Relaxed crystal structures

K3Cu2AgP2 (C2/m), relaxed in r2SCAN:
{"group": "C2/m", "cell": {"a": 10.176, "b": 5.636, "c": 7.513, "beta": 116.28}, "sites": [["K", "2d", 0, 0.5, 0.5], ["K", "4i", 0.0987, 0, 0.278], ["Ag", "2b", 0, 0.5, 0], ["Cu", "4e", 0.25, 0.25, 0], ["P", "4i", 0.7613, 0, 0.237]]}

Rb3Cu3P2 (R-3m), relaxed in r2SCAN:
{"group": "R-3m", "cell": {"a": 5.935, "c": 20.202}, "sites": [["Rb", "3b", 0, 0, 0.5], ["Rb", "6c", 0, 0, 0.0912], ["Cu", "9e", 0.5, 0, 0], ["P", "6c", 0, 0, 0.2625]]}

Rb2KCu3P2 (R-3m), relaxed in r2SCAN:
{"group": "R-3m", "cell": {"a": 5.906, "c": 20.032}, "sites": [["K", "3b", 0, 0, 0.5], ["Rb", "6c", 0, 0, 0.0915], ["Cu", "9e", 0.5, 0, 0], ["P", "6c", 0, 0, 0.2616]]}
